Relaxed structures: Fm-3m Be2C(111) on Pn-3m Cu2O(111)

4 cells of Be2C(111) on 1 of Cu2O(111), with [01-1] along [10-1]; the film is strained by −2.0% and −2.0% in the plane and +0.5% along its normal. The learned potential PET-MAD placed the film on the substrate, for up to three pairs of terminations. DFT then relaxed up to 6 Å on each side of the interface, with the rest of the substrate held and the rest of the film rigid, and the same atoms of each slab alone.

The interface (64 Be, 32 C, 36 Cu and 18 O atoms), relaxed in r2SCAN+rVV10:
150
Lattice="5.996 0 0 -2.998 5.1927 0 0 0 53.76" pbc="T T F"
O 2.999 1.243 6.54
Cu 1.519 0.443 7.195
Cu 4.487 0.474 7.211
Cu 2.973 2.923 7.207
Cu 0.066 2.376 7.424
O 2.997 4.707 7.697
O -0.016 3.453 8.986
Cu 3.002 4.97 9.536
Cu -0.008 5.177 9.564
Cu -1.496 2.603 9.651
Cu 1.473 2.617 9.658
O 2.985 1.713 10.172
O 0 0 11.37
Cu 0 1.731 11.982
Cu 2.998 1.731 11.982
Cu -1.499 4.327 11.982
Cu 1.499 4.327 11.982
O 0 3.462 12.594
O 2.998 1.731 13.818
Cu 1.499 0.865 14.43
Cu 4.497 0.865 14.43
Cu 0 3.462 14.43
Cu 2.998 3.462 14.43
O 0 0 15.042
O 0 3.462 16.266
Cu 0 0 16.878
Cu 2.998 0 16.878
Cu -1.499 2.596 16.878
Cu 1.499 2.596 16.878
O 2.998 1.731 17.49
O 0 0 18.714
Cu 0 1.731 19.326
Cu 2.998 1.731 19.326
Cu -1.499 4.327 19.326
Cu 1.499 4.327 19.326
O 0 3.462 19.938
O 2.998 1.731 21.162
Cu 1.499 0.865 21.773
Cu 4.497 0.865 21.773
Cu 0 3.462 21.773
Cu 2.998 3.462 21.773
O 0 0 22.291
O 0.008 3.474 23.613
Cu 0.009 0.019 24.092
Cu 3.007 0.043 24.257
Cu 1.533 2.597 24.259
Cu 4.481 2.596 24.26
O 3.007 1.745 25.036
O 0.017 0.035 25.895
Cu 0.014 1.758 26.442
Cu -1.494 4.35 26.427
Cu 1.524 4.353 26.424
Cu 3.017 1.779 26.972
O 0.017 3.498 26.979
Be 0.02 3.509 28.558
Be 1.459 0.878 28.679
Be 4.579 0.878 28.678
Be 3.019 3.58 28.675
C 3.019 1.779 29.029
C 0.021 1.76 29.268
C -1.494 4.384 29.267
C 1.536 4.384 29.266
Be 3.019 0.02 29.793
Be -1.455 2.658 29.794
Be 1.496 2.658 29.793
Be 0.021 0.047 29.898
Be 0.021 1.772 31.126
Be -1.483 4.378 31.126
Be 1.525 4.378 31.126
Be 3.019 1.779 31.163
C 3.019 0.059 31.735
C -1.488 2.639 31.735
C 1.529 2.639 31.735
C 0.021 0.048 31.777
Be 0.021 3.51 32.349
Be 1.514 0.91 32.371
Be 4.524 0.91 32.371
Be 3.019 3.517 32.372
Be 0.021 0.048 33.631
Be 3.019 0.048 33.631
Be -1.478 2.644 33.631
Be 1.52 2.644 33.631
C 1.52 0.913 34.254
C 4.518 0.913 34.254
C 0.021 3.51 34.254
C 3.019 3.51 34.254
Be 0.021 1.779 34.877
Be 3.019 1.779 34.877
Be -1.478 4.375 34.877
Be 1.52 4.375 34.877
Be 1.52 0.914 36.142
Be 4.518 0.914 36.142
Be 0.021 3.51 36.142
Be 3.019 3.51 36.142
C 0.021 1.779 36.765
C 3.019 1.779 36.765
C -1.478 4.375 36.765
C 1.52 4.375 36.765
Be 0.021 0.048 37.388
Be 3.019 0.048 37.388
Be -1.478 2.644 37.388
Be 1.52 2.644 37.388
Be 0.021 1.779 38.652
Be 3.019 1.779 38.652
Be -1.478 4.375 38.652
Be 1.52 4.375 38.652
C 0.021 0.048 39.275
C 3.019 0.048 39.275
C -1.478 2.644 39.275
C 1.52 2.644 39.275
Be 1.52 0.913 39.898
Be 4.518 0.913 39.898
Be 0.021 3.51 39.898
Be 3.019 3.51 39.898
Be 0.021 0.048 41.163
Be 3.019 0.048 41.163
Be -1.478 2.644 41.163
Be 1.52 2.644 41.163
C 1.52 0.913 41.786
C 4.518 0.913 41.786
C 0.021 3.51 41.786
C 3.019 3.51 41.786
Be 0.021 1.779 42.408
Be 3.019 1.779 42.408
Be -1.478 4.375 42.408
Be 1.52 4.375 42.408
Be 1.52 0.914 43.662
Be 4.518 0.914 43.662
Be 0.021 3.51 43.662
Be 3.019 3.51 43.662
C 0.021 1.779 44.268
C 3.019 1.779 44.268
C -1.478 4.376 44.268
C 1.52 4.376 44.268
Be 0.021 0.05 44.905
Be 3.019 0.05 44.905
Be -1.478 2.646 44.905
Be 1.52 2.646 44.905
Be 0.021 1.781 46.168
Be 3.019 1.781 46.168
Be -1.478 4.377 46.168
Be 1.52 4.377 46.168
C 0.021 0.05 46.788
C 3.019 0.05 46.788
C -1.478 2.646 46.788
C 1.52 2.646 46.788
Be 1.519 0.915 47.279
Be 4.517 0.915 47.279
Be 0.02 3.511 47.279
Be 3.018 3.511 47.279

The strained slab of Fm-3m Be2C(111) alone (64 Be and 32 C atoms), relaxed in r2SCAN+rVV10:
96
Lattice="5.996 0 0 -2.998 5.1927 0 0 0 32" pbc="T T F"
Be 1.522 0.919 6.701
Be 4.52 0.919 6.701
Be 0.023 3.515 6.701
Be 3.021 3.515 6.701
C 0.023 1.784 7.19
C 3.021 1.784 7.19
C -1.476 4.381 7.19
C 1.522 4.381 7.19
Be 0.023 0.053 7.816
Be 3.021 0.053 7.816
Be -1.476 2.65 7.816
Be 1.522 2.65 7.816
Be 0.023 1.784 9.113
Be 3.021 1.784 9.113
Be -1.476 4.38 9.113
Be 1.522 4.38 9.113
C 0.023 0.053 9.726
C 3.021 0.053 9.726
C -1.476 2.65 9.726
C 1.522 2.65 9.726
Be 1.522 0.919 10.35
Be 4.52 0.919 10.35
Be 0.023 3.515 10.35
Be 3.021 3.515 10.35
Be 0.023 0.053 11.611
Be 3.021 0.053 11.611
Be -1.476 2.65 11.611
Be 1.521 2.65 11.611
C 1.521 0.919 12.234
C 4.519 0.919 12.234
C 0.022 3.515 12.234
C 3.02 3.515 12.234
Be 0.022 1.784 12.857
Be 3.02 1.784 12.857
Be -1.477 4.38 12.857
Be 1.521 4.38 12.857
Be 1.522 0.919 14.122
Be 4.52 0.919 14.122
Be 0.022 3.515 14.122
Be 3.021 3.515 14.122
C 0.022 1.784 14.745
C 3.02 1.784 14.745
C -1.477 4.38 14.745
C 1.521 4.38 14.745
Be 0.022 0.053 15.368
Be 3.02 0.053 15.368
Be -1.477 2.65 15.368
Be 1.521 2.65 15.368
Be 0.023 1.784 16.632
Be 3.021 1.784 16.632
Be -1.476 4.38 16.632
Be 1.522 4.38 16.632
C 0.022 0.053 17.255
C 3.02 0.053 17.255
C -1.477 2.65 17.255
C 1.521 2.65 17.255
Be 1.521 0.919 17.878
Be 4.519 0.919 17.878
Be 0.022 3.515 17.878
Be 3.02 3.515 17.878
Be 0.023 0.053 19.143
Be 3.021 0.053 19.143
Be -1.476 2.65 19.143
Be 1.521 2.65 19.143
C 1.521 0.919 19.766
C 4.519 0.919 19.766
C 0.022 3.515 19.766
C 3.02 3.515 19.766
Be 0.022 1.784 20.389
Be 3.02 1.784 20.389
Be -1.477 4.38 20.389
Be 1.521 4.38 20.389
Be 1.521 0.919 21.642
Be 4.519 0.919 21.642
Be 0.022 3.516 21.642
Be 3.02 3.516 21.642
C 0.022 1.785 22.248
C 3.02 1.785 22.248
C -1.477 4.381 22.248
C 1.521 4.381 22.248
Be 0.022 0.055 22.885
Be 3.02 0.055 22.885
Be -1.477 2.651 22.885
Be 1.521 2.651 22.885
Be 0.022 1.786 24.148
Be 3.02 1.786 24.148
Be -1.477 4.382 24.148
Be 1.521 4.382 24.148
C 0.023 0.055 24.768
C 3.021 0.055 24.768
C -1.476 2.651 24.768
C 1.522 2.651 24.768
Be 1.52 0.92 25.259
Be 4.518 0.92 25.259
Be 0.021 3.516 25.259
Be 3.019 3.516 25.259
